Relaxed crystal structures

CrCl2 (Pnnm), relaxed in PBE:
{"group": "Pnnm", "cell": {"a": 6.389, "b": 7.057, "c": 3.403}, "sites": [["Cr", "2a", 0, 0, 0], ["Cl", "4g", 0.2935, 0.362, 0]]}

TlCrCl3 (C2/c), relaxed in PBE:
{"group": "C2/c", "cell": {"a": 7.135, "b": 12.233, "c": 6.384, "beta": 85.83}, "sites": [["Cr", "4a", 0, 0, 0], ["Tl", "4e", 0, 0.3523, 0.75], ["Cl", "4e", 0, 0.1474, 0.25], ["Cl", "8f", 0.2495, -0.0823, 0.17]]}

TlCrCl3 (Cmcm), relaxed in PBE:
{"group": "Cmcm", "cell": {"a": 6.89, "b": 13.38, "c": 6}, "sites": [["Cr", "4a", 0, 0, 0], ["Tl", "4c", 0, 0.2856, 0.75], ["Cl", "4c", 0, 0.1816, 0.25], ["Cl", "8g", 0.2376, -0.0633, 0.25]]}

TlCrCl3 (I4/m), relaxed in PBE:
{"group": "I4/m", "cell": {"a": 12.601, "c": 7.047}, "sites": [["Cr", "8h", 0.1495, 0.0313, 0], ["Tl", "8h", 0.3337, 0.0837, 0.5], ["Cl", "8h", 0.3511, 0.0655, 0], ["Cl", "16i", 0.1059, 0.1613, 0.2282]]}

TlCrICl2 (I4/m), relaxed in PBE:
{"group": "I4/m", "cell": {"a": 13.409, "c": 7.232}, "sites": [["Cr", "8h", 0.1379, 0.0333, 0], ["Tl", "8h", 0.3374, 0.1083, 0.5], ["I", "8h", 0.3548, 0.0831, 0], ["Cl", "16i", 0.0944, 0.1539, 0.2223]]}

CrCl2 (I4/mmm), relaxed in PBE:
{"group": "I4/mmm", "cell": {"a": 8.236, "c": 14.868}, "sites": [["Cr", "8i", 0.207, 0, 0], ["Cr", "4e", 0, 0, 0.116], ["Cl", "16m", 0.2006, 0.2006, 0.11], ["Cl", "4c", 0, 0.5, 0], ["Cl", "4e", 0, 0, 0.2688]]}

RbCrCl3 (C2/c), relaxed in PBE:
{"group": "C2/c", "cell": {"a": 12.587, "b": 7.18, "c": 12.598, "beta": 86.26}, "sites": [["Cr", "4a", 0, 0, 0], ["Cr", "4e", 0, 0.0465, 0.25], ["Rb", "8f", 0.6665, 0.0222, 0.1285], ["Cl", "8f", 0.1621, 0.0131, 0.0863], ["Cl", "8f", -0.0815, 0.277, 0.1476], ["Cl", "8f", -0.0748, -0.1935, 0.1422]]}

RbCr2Cl5 (P4/mmm), relaxed in PBE:
{"group": "P4/mmm", "cell": {"a": 8.872, "c": 6.908}, "sites": [["Cr", "4l", 0.2157, 0, 0], ["Rb", "2e", 0, 0.5, 0.5], ["Cl", "2f", 0, 0.5, 0], ["Cl", "8r", 0.1931, 0.1931, 0.2347]]}

RbCr2BrCl4 (P4/mmm), relaxed in PBE:
{"group": "P4/mmm", "cell": {"a": 9.201, "c": 6.962}, "sites": [["Cr", "4l", 0.2068, 0, 0], ["Rb", "2e", 0, 0.5, 0.5], ["Br", "2f", 0, 0.5, 0], ["Cl", "8r", 0.1858, 0.1858, 0.2328]]}

KCr2Cl5 (P4/mmm), relaxed in PBE:
{"group": "P4/mmm", "cell": {"a": 8.832, "c": 6.772}, "sites": [["Cr", "4l", 0.2154, 0, 0], ["K", "2e", 0, 0.5, 0.5], ["Cl", "2f", 0, 0.5, 0], ["Cl", "8r", 0.194, 0.194, 0.2391]]}
